Relaxed surfaces of TaMo8 (I4/mmm)

Miller indices refer to the conventional cell with roughly a = 9.5 Å, c = 3.2 Å. A slab's termination, or an adsorbate's site, needn't be the most stable one. Unless it was free, the lattice is the bulk crystal's, which may come from another functional.

A (631) slab (56 Mo and 7 Ta atoms), relaxed in RPBE:
63
Lattice="8.2935 0 0 0.0003 13.5432 0 0 0 22.7759" pbc="T T F"
Mo 0.001 4.618 7.608
Ta 2.688 13.526 7.606
Mo 5.446 4.535 7.699
Mo 2.653 4.552 7.657
Mo 2.68 9.028 7.709
Mo 5.462 9.046 7.694
Mo 8.225 9.039 7.703
Mo 5.459 13.511 7.701
Mo 8.194 13.458 7.685
Ta 0.928 2.258 8.721
Mo 3.722 2.264 8.79
Mo 6.418 2.251 8.759
Mo 0.902 6.777 8.773
Mo 3.651 6.787 8.766
Mo 6.405 6.802 8.756
Mo 0.901 11.286 8.786
Mo 3.68 11.268 8.812
Mo 6.422 11.264 8.802
Mo 4.61 4.495 10.047
Mo 1.888 4.519 10.06
Ta 7.408 4.515 10.057
Mo 1.87 9.036 10.07
Mo 7.409 9.039 10.069
Mo 4.633 9.055 10.068
Mo 1.876 13.535 10.088
Mo 4.634 13.541 10.066
Mo 7.406 13.536 10.06
Mo 0.011 2.234 11.396
Mo 5.531 2.248 11.377
Mo 2.767 2.252 11.382
Mo 0.026 6.79 11.399
Mo 2.739 6.753 11.377
Ta 5.529 6.772 11.388
Mo 2.754 11.309 11.38
Mo 5.527 11.295 11.399
Mo 8.292 11.291 11.394
Mo 0.889 0.008 12.688
Mo 3.653 0.007 12.716
Mo 6.424 0.003 12.709
Mo 0.895 4.507 12.706
Mo 3.649 4.504 12.707
Mo 6.425 4.489 12.708
Mo 0.876 9.024 12.716
Ta 3.651 9.028 12.719
Mo 6.448 9.048 12.729
Mo 1.864 2.257 13.99
Mo 4.636 2.279 13.974
Mo 7.378 2.275 13.964
Mo 4.653 6.741 14.02
Mo 1.863 6.766 14.003
Mo 7.408 6.756 14.01
Mo 4.64 11.293 14.017
Mo 7.336 11.279 13.986
Ta 1.836 11.285 14.055
Mo 5.599 0.032 15.075
Mo 2.865 0.085 15.091
Mo 0.085 4.515 15.067
Mo 2.834 4.504 15.072
Mo 5.597 4.497 15.082
Mo 0.112 8.991 15.119
Mo 5.613 9.009 15.076
Ta 0.077 0.017 15.17
Mo 2.764 8.926 15.168

A (631) slab with H added as an adsorbate (1 H, 56 Mo and 7 Ta atoms), relaxed in RPBE with the first 36 atoms held:
64
Lattice="8.2935 0 0 0.0003 13.5432 0 0 0 22.7759" pbc="T T F"
Mo 5.446 4.535 6.449
Mo 0.001 4.618 6.358
Mo 2.653 4.552 6.407
Mo 5.462 9.046 6.444
Ta 2.688 13.526 6.356
Mo 8.194 13.458 6.435
Mo 2.68 9.028 6.459
Mo 8.225 9.039 6.453
Mo 5.459 13.511 6.451
Ta 0.928 2.258 7.471
Mo 3.722 2.264 7.54
Mo 6.418 2.251 7.509
Mo 0.902 6.777 7.523
Mo 3.651 6.787 7.516
Mo 6.405 6.802 7.506
Mo 0.901 11.286 7.536
Mo 3.68 11.268 7.562
Mo 6.422 11.264 7.552
Mo 1.888 4.519 8.81
Mo 4.61 4.495 8.797
Ta 7.408 4.515 8.807
Mo 1.87 9.036 8.82
Mo 7.409 9.039 8.819
Mo 4.633 9.055 8.818
Mo 1.876 13.535 8.838
Mo 4.634 13.541 8.816
Mo 7.406 13.536 8.81
Mo 0.011 2.234 10.146
Mo 5.531 2.248 10.127
Mo 2.767 2.252 10.132
Mo 0.026 6.79 10.149
Mo 2.739 6.753 10.127
Ta 5.529 6.772 10.138
Mo 2.754 11.309 10.13
Mo 5.527 11.295 10.149
Mo 8.292 11.291 10.144
Mo 0.904 0.009 11.422
Mo 3.648 0.007 11.466
Mo 6.425 0.002 11.466
Mo 0.892 4.505 11.456
Mo 3.645 4.503 11.457
Mo 6.421 4.49 11.456
Mo 0.874 9.026 11.467
Ta 3.648 9.03 11.468
Mo 6.442 9.047 11.478
Mo 1.86 2.232 12.746
Mo 4.637 2.266 12.722
Mo 7.374 2.274 12.703
Mo 7.332 11.279 12.724
Mo 4.649 6.742 12.771
Mo 1.864 6.765 12.752
Mo 7.405 6.757 12.757
Ta 1.831 11.306 12.806
Mo 4.639 11.303 12.768
Mo 0.076 4.512 13.817
Mo 2.827 4.498 13.819
Mo 5.597 4.499 13.83
Mo 5.609 9.006 13.83
Mo 5.626 0.026 13.87
Mo 2.861 0.088 13.856
Mo 2.768 8.933 13.915
Mo 0.104 8.994 13.861
Ta 0.038 0.022 13.978
H 6.876 0.026 15.299

A (631) slab with H added as an adsorbate (1 H, 56 Mo and 7 Ta atoms), relaxed in RPBE with the first 36 atoms held:
64
Lattice="8.2935 0 0 0.0003 13.5432 0 0 0 22.7759" pbc="T T F"
Mo 5.446 4.535 6.449
Mo 0.001 4.618 6.358
Mo 2.653 4.552 6.407
Mo 5.462 9.046 6.444
Ta 2.688 13.526 6.356
Mo 8.194 13.458 6.435
Mo 2.68 9.028 6.459
Mo 8.225 9.039 6.453
Mo 5.459 13.511 6.451
Ta 0.928 2.258 7.471
Mo 3.722 2.264 7.54
Mo 6.418 2.251 7.509
Mo 0.902 6.777 7.523
Mo 3.651 6.787 7.516
Mo 6.405 6.802 7.506
Mo 0.901 11.286 7.536
Mo 3.68 11.268 7.562
Mo 6.422 11.264 7.552
Mo 1.888 4.519 8.81
Mo 4.61 4.495 8.797
Ta 7.408 4.515 8.807
Mo 1.87 9.036 8.82
Mo 7.409 9.039 8.819
Mo 4.633 9.055 8.818
Mo 1.876 13.535 8.838
Mo 4.634 13.541 8.816
Mo 7.406 13.536 8.81
Mo 0.011 2.234 10.146
Mo 5.531 2.248 10.127
Mo 2.767 2.252 10.132
Mo 0.026 6.79 10.149
Mo 2.739 6.753 10.127
Ta 5.529 6.772 10.138
Mo 2.754 11.309 10.13
Mo 5.527 11.295 10.149
Mo 8.292 11.291 10.144
Mo 0.887 0.005 11.438
Ta 3.67 9.03 11.45
Mo 3.648 0.006 11.467
Mo 6.42 0.003 11.459
Mo 0.893 4.509 11.455
Mo 3.646 4.506 11.458
Mo 6.423 4.487 11.457
Mo 0.878 9.022 11.478
Mo 6.437 9.046 11.476
Mo 1.862 2.257 12.738
Mo 4.635 2.278 12.724
Mo 7.38 2.276 12.715
Mo 7.335 11.268 12.734
Mo 1.869 6.769 12.756
Mo 4.646 6.76 12.771
Mo 7.399 6.766 12.754
Ta 1.838 11.277 12.81
Mo 4.63 11.273 12.772
Mo 5.595 0.028 13.823
Mo 2.859 0.083 13.842
Mo 0.076 4.515 13.817
Mo 2.829 4.509 13.819
Mo 5.596 4.498 13.832
Mo 5.582 9.005 13.846
Ta 0.072 0.018 13.918
Mo 0.091 8.995 13.885
Mo 2.778 8.911 13.977
H 1.389 9.058 15.266
